Relaxed structures: Pm-3m ScRh3(100) on Fm-3m BaO(100)

5 cells of ScRh3(100) on 5 of BaO(100), with [01-2] along [01-3]; the film is strained by +0.2% and +0.2% in the plane and −0.2% along its normal. The learned potential PET-MAD placed the film on the substrate, for up to three pairs of terminations. DFT then relaxed up to 6 Å on each side of the interface, with the rest of the substrate held and the rest of the film rigid, and the same atoms of each slab alone.

The interface (35 Ba, 35 O, 45 Rh and 15 Sc atoms), relaxed in r2SCAN+rVV10:
130
Lattice="3.9007 7.8013 0 -7.8013 3.9007 0 0 0 43.2" pbc="T T F"
Ba -3.901 3.9 7.051
Ba 0 3.9 7.051
Ba -3.901 7.8 7.051
Ba -0.001 7.8 7.051
Ba 3.9 7.8 7.051
O -1.955 1.942 7.189
O -5.856 5.843 7.189
O -1.955 5.843 7.189
O 1.946 5.843 7.189
O -1.955 9.743 7.189
O -0.007 0.004 9.723
O -3.908 3.905 9.723
O -0.007 3.905 9.723
O -3.908 7.806 9.723
O -0.007 7.806 9.723
Ba -1.947 1.954 9.781
Ba -5.848 5.855 9.781
Ba -1.947 5.855 9.781
Ba 1.953 5.855 9.781
Ba -1.947 9.755 9.781
Ba 0 0 12.561
O -1.95 1.95 12.561
Ba -3.901 3.901 12.561
Ba 0 3.901 12.561
O -5.851 5.851 12.561
O -1.95 5.851 12.561
O 1.95 5.851 12.561
Ba -3.901 7.801 12.561
Ba 0 7.801 12.561
O -1.95 9.752 12.561
O 0 0 15.319
Ba -1.95 1.95 15.319
O -3.901 3.901 15.319
O 0 3.901 15.319
Ba -5.851 5.851 15.319
Ba -1.95 5.851 15.319
Ba 1.95 5.851 15.319
O -3.901 7.801 15.319
O 0 7.801 15.319
Ba -1.95 9.752 15.319
Ba 0 0 18.078
O -1.95 1.95 18.078
Ba -3.901 3.901 18.078
Ba 0 3.901 18.078
O -5.851 5.851 18.078
O -1.95 5.851 18.078
O 1.95 5.851 18.078
Ba -3.901 7.801 18.078
Ba 0 7.801 18.078
O -1.95 9.752 18.078
Ba -1.944 1.959 20.808
O -3.936 3.962 20.843
Ba -1.933 5.846 20.845
Ba -5.84 5.87 20.849
Ba -1.94 9.77 20.776
O 0.004 0.029 20.864
O 0.08 3.916 20.918
Ba 1.93 5.865 20.896
O -3.98 7.799 20.869
O 0.034 7.777 20.853
O -1.933 1.972 23.328
O -1.962 9.803 23.27
O -2.01 5.883 23.388
Ba -3.816 3.824 23.617
Ba -7.772 3.938 23.596
Ba -3.789 7.87 23.603
Ba -0.088 7.919 23.631
Ba -0.122 3.876 23.767
O 1.918 5.899 23.795
O -5.884 5.939 23.988
Rh 1.888 6.098 25.781
Rh -5.451 5.676 25.9
Rh -3.002 6.32 26.32
Rh -0.562 5.566 26.407
Rh 1.51 8.479 26.549
Rh -4.769 3.339 26.649
Rh -2.076 3.335 26.631
Rh -7.427 3.788 26.596
Rh -1.228 8.327 26.647
Rh -3.767 8.911 26.631
Sc -5.632 7.704 28.057
Sc -0.794 1.56 28.395
Sc -3.244 4.755 28.433
Rh -5.917 5.02 28.442
Rh 2.668 6.6 28.407
Rh -3.559 1.948 28.547
Sc 0.027 7.003 28.469
Sc -2.384 10.125 28.542
Rh -0.507 4.278 28.568
Rh -2.807 7.441 28.627
Rh 0.742 2.721 30.312
Rh 1.149 5.424 30.331
Rh -4.418 6.261 30.333
Rh -4.037 8.97 30.34
Rh -2.027 3.097 30.376
Rh -4.734 3.528 30.398
Rh -7.49 3.896 30.401
Rh -1.62 5.838 30.399
Rh 1.53 8.16 30.372
Rh -1.202 8.574 30.402
Sc -0.846 1.551 32.297
Rh -3.576 1.938 32.314
Rh -0.455 4.279 32.314
Sc -3.186 4.671 32.297
Rh -5.916 5.059 32.314
Rh 2.666 6.619 32.314
Sc -0.066 7.012 32.297
Rh -2.795 7.399 32.314
Sc -5.527 7.792 32.297
Sc -2.406 10.132 32.297
Rh 0.717 2.718 34.238
Rh -2.014 3.109 34.238
Rh -4.744 3.498 34.238
Rh -7.475 3.889 34.238
Rh 1.107 5.449 34.238
Rh -1.623 5.839 34.238
Rh -4.354 6.229 34.238
Rh 1.498 8.179 34.238
Rh -1.234 8.57 34.238
Rh -3.963 8.959 34.238
Sc -0.84 1.549 36.141
Rh -3.57 1.939 36.113
Rh -0.45 4.279 36.113
Sc -3.18 4.67 36.141
Rh -5.91 5.059 36.113
Rh 2.671 6.619 36.113
Sc -0.06 7.01 36.141
Rh -2.79 7.399 36.113
Sc -5.521 7.79 36.141
Sc -2.4 10.131 36.141

The strained slab of Pm-3m ScRh3(100) alone (45 Rh and 15 Sc atoms), relaxed in r2SCAN+rVV10:
60
Lattice="3.9007 7.8013 0 -7.8013 3.9007 0 0 0 23.04" pbc="T T F"
Rh 0.71 2.749 6.748
Rh -2.02 3.139 6.748
Rh -4.751 3.529 6.748
Rh -7.481 3.919 6.748
Rh 1.1 5.479 6.748
Rh -1.63 5.869 6.748
Rh -4.361 6.26 6.748
Rh 1.49 8.21 6.748
Rh -1.24 8.6 6.748
Rh -3.971 8.99 6.748
Sc -0.85 1.579 8.594
Rh -3.58 1.969 8.628
Rh -0.46 4.309 8.628
Sc -3.191 4.7 8.594
Rh -5.921 5.09 8.628
Rh 2.661 6.65 8.628
Sc -0.07 7.04 8.594
Rh -2.8 7.43 8.628
Sc -5.531 7.82 8.594
Sc -2.41 10.161 8.594
Rh 0.71 2.749 10.529
Rh -2.02 3.139 10.529
Rh -4.751 3.529 10.529
Rh -7.481 3.92 10.529
Rh 1.1 5.48 10.529
Rh -1.63 5.87 10.529
Rh -4.361 6.26 10.529
Rh 1.49 8.21 10.529
Rh -1.24 8.601 10.529
Rh -3.97 8.99 10.529
Sc -0.851 1.581 12.446
Sc -3.192 4.701 12.446
Sc -0.071 7.042 12.446
Sc -5.532 7.822 12.446
Sc -2.412 10.162 12.446
Rh -3.581 1.968 12.463
Rh -0.46 4.309 12.463
Rh -5.921 5.089 12.463
Rh 2.66 6.649 12.463
Rh -2.801 7.429 12.463
Rh 0.712 2.748 14.387
Rh -2.019 3.139 14.387
Rh -4.749 3.528 14.387
Rh -7.48 3.919 14.387
Rh 1.102 5.479 14.387
Rh -1.628 5.869 14.387
Rh -4.359 6.259 14.387
Rh 1.492 8.209 14.387
Rh -1.239 8.6 14.387
Rh -3.969 8.989 14.387
Sc -0.845 1.579 16.29
Rh -3.575 1.969 16.262
Rh -0.455 4.309 16.262
Sc -3.186 4.7 16.29
Rh -5.916 5.089 16.262
Rh 2.666 6.649 16.262
Sc -0.065 7.04 16.29
Rh -2.795 7.43 16.262
Sc -5.526 7.82 16.29
Sc -2.406 10.161 16.29

The interface (35 Ba, 35 O, 45 Rh and 15 Sc atoms), relaxed in r2SCAN+rVV10:
130
Lattice="3.9007 7.8013 0 -7.8013 3.9007 0 0 0 43.2" pbc="T T F"
Ba -3.901 3.9 7.215
Ba 0 3.9 7.215
Ba -3.901 7.8 7.215
Ba -0.001 7.8 7.215
Ba 3.9 7.8 7.215
O -1.955 1.942 7.354
O -5.856 5.843 7.354
O -1.955 5.843 7.354
O 1.946 5.843 7.354
O -1.955 9.743 7.354
O -0.007 0.004 9.887
Ba -1.947 1.954 9.945
O -3.908 3.905 9.887
O -0.007 3.905 9.887
Ba -5.848 5.855 9.945
Ba -1.947 5.855 9.945
Ba 1.953 5.855 9.945
O -3.908 7.806 9.887
O -0.007 7.806 9.887
Ba -1.947 9.755 9.945
Ba 0 0 12.725
O -1.95 1.95 12.725
Ba -3.901 3.901 12.725
Ba 0 3.901 12.725
O -5.851 5.851 12.725
O -1.95 5.851 12.725
O 1.95 5.851 12.725
Ba -3.901 7.801 12.725
Ba 0 7.801 12.725
O -1.95 9.752 12.725
O 0 0 15.483
Ba -1.95 1.95 15.483
O -3.901 3.901 15.483
O 0 3.901 15.483
Ba -5.851 5.851 15.483
Ba -1.95 5.851 15.483
Ba 1.95 5.851 15.483
O -3.901 7.801 15.483
O 0 7.801 15.483
Ba -1.95 9.752 15.483
Ba 0 0 18.242
O -1.95 1.95 18.242
Ba -3.901 3.901 18.242
Ba 0 3.901 18.242
O -5.851 5.851 18.242
O -1.95 5.851 18.242
O 1.95 5.851 18.242
Ba -3.901 7.801 18.242
Ba 0 7.801 18.242
O -1.95 9.752 18.242
Ba -5.851 5.852 20.903
O 0 7.802 20.926
Ba -1.938 1.969 21.034
O -3.874 3.861 20.992
O -0.027 3.943 20.993
Ba -1.962 5.834 21.034
Ba 1.926 5.842 20.997
O -3.875 7.881 21.025
Ba -1.926 9.763 20.997
O -3.925 11.625 21.025
O -5.85 5.853 23.343
O -1.892 1.848 23.738
Ba -7.69 3.941 23.726
O -2.008 5.959 23.738
Ba -4.011 7.765 23.725
Ba 0 7.804 23.657
Ba 0.002 3.753 23.849
Ba -3.899 4.052 23.849
O 1.893 5.886 24.017
O -1.893 9.723 24.017
Rh -1.977 1.535 25.854
Rh -1.925 6.273 25.856
Sc 1.71 5.965 26.021
Sc -1.71 9.644 26.021
Rh 0.719 3.438 26.662
Rh -4.618 4.369 26.664
Sc -1.948 3.904 26.934
Rh 0 7.806 26.89
Sc 0.336 0.708 27.005
Sc -4.237 7.099 27.004
Rh -3.902 9.755 27.577
Rh -3.371 2.14 28.291
Rh -0.527 5.673 28.289
Rh 2.12 7.708 28.381
Rh -2.121 7.904 28.381
Rh -5.805 3.106 28.583
Rh 1.903 4.7 28.583
Rh -0.74 2.396 28.701
Rh -3.157 5.412 28.7
Rh -5.85 5.854 28.681
Rh -3.899 9.754 30.369
Sc -1.948 3.904 30.516
Sc -7.429 4.579 30.486
Sc 1.141 6.293 30.544
Sc -4.269 7.128 30.486
Sc -1.136 9.316 30.544
Rh -2.307 1.219 30.581
Rh 0.787 3.471 30.646
Rh -4.683 4.335 30.644
Rh -1.59 6.588 30.581
Rh -0.779 2.344 32.457
Rh -3.508 2.733 32.457
Rh -6.24 3.124 32.457
Rh 2.342 4.684 32.457
Rh -0.388 5.073 32.457
Rh -3.119 5.464 32.457
Rh -5.849 5.854 32.457
Rh 2.733 7.414 32.457
Rh 0.001 7.805 32.457
Rh -2.728 8.194 32.457
Sc 0.394 0.787 34.375
Rh -2.338 1.173 34.4
Rh 0.782 3.514 34.4
Sc -1.947 3.907 34.375
Rh -4.679 4.294 34.4
Sc 1.174 6.248 34.375
Rh -1.558 6.634 34.4
Sc -4.287 7.028 34.375
Sc -1.167 9.368 34.375
Rh -3.899 9.755 34.4
Rh -0.778 2.341 36.22
Rh -3.504 2.73 36.219
Rh -6.239 3.122 36.22
Rh -0.383 5.07 36.219
Rh -3.119 5.462 36.22
Rh -5.844 5.85 36.219
Rh 2.737 7.41 36.219
Rh 0.002 7.802 36.22
Rh -2.724 8.191 36.219
Rh -5.459 8.582 36.22

The strained slab of Pm-3m ScRh3(100) alone (45 Rh and 15 Sc atoms), relaxed in r2SCAN+rVV10:
60
Lattice="3.9007 7.8013 0 -7.8013 3.9007 0 0 0 23.04" pbc="T T F"
Sc 0.388 0.786 6.72
Sc -1.952 3.906 6.72
Sc 1.168 6.247 6.72
Sc -4.293 7.027 6.72
Sc -1.172 9.367 6.72
Rh -2.343 1.176 6.836
Rh 0.778 3.516 6.836
Rh -4.683 4.296 6.836
Rh -1.562 6.637 6.836
Rh -3.903 9.757 6.836
Rh -0.782 2.346 8.664
Rh -3.513 2.736 8.664
Rh -6.243 3.126 8.663
Rh 2.338 4.686 8.663
Rh -0.392 5.076 8.663
Rh -3.123 5.466 8.664
Rh -5.853 5.856 8.664
Rh 2.728 7.417 8.663
Rh -0.002 7.807 8.664
Rh -2.733 8.197 8.664
Sc 0.388 0.786 10.591
Rh -2.343 1.176 10.625
Rh 0.778 3.516 10.625
Sc -1.953 3.906 10.591
Rh -4.683 4.296 10.625
Sc 1.168 6.247 10.591
Rh -1.563 6.636 10.625
Sc -4.293 7.027 10.591
Sc -1.173 9.367 10.591
Rh -3.903 9.757 10.625
Rh -0.783 2.346 12.527
Rh -3.513 2.736 12.527
Rh -6.244 3.127 12.527
Rh 2.337 4.687 12.527
Rh -0.392 5.076 12.527
Rh -3.124 5.467 12.527
Rh -5.853 5.856 12.527
Rh 2.728 7.417 12.527
Rh -0.003 7.808 12.527
Rh -2.733 8.197 12.527
Sc 0.389 0.79 14.445
Sc -1.951 3.91 14.445
Sc 1.169 6.251 14.445
Sc -4.292 7.031 14.445
Sc -1.171 9.371 14.445
Rh -2.343 1.176 14.47
Rh 0.778 3.517 14.47
Rh -4.683 4.297 14.47
Rh -1.563 6.637 14.47
Rh -3.903 9.758 14.47
Rh -0.783 2.344 16.289
Rh -3.508 2.732 16.289
Rh -6.244 3.124 16.289
Rh 2.338 4.685 16.289
Rh -0.388 5.073 16.289
Rh -3.123 5.465 16.289
Rh -5.849 5.853 16.289
Rh 2.733 7.413 16.289
Rh -0.003 7.805 16.289
Rh -2.728 8.194 16.289
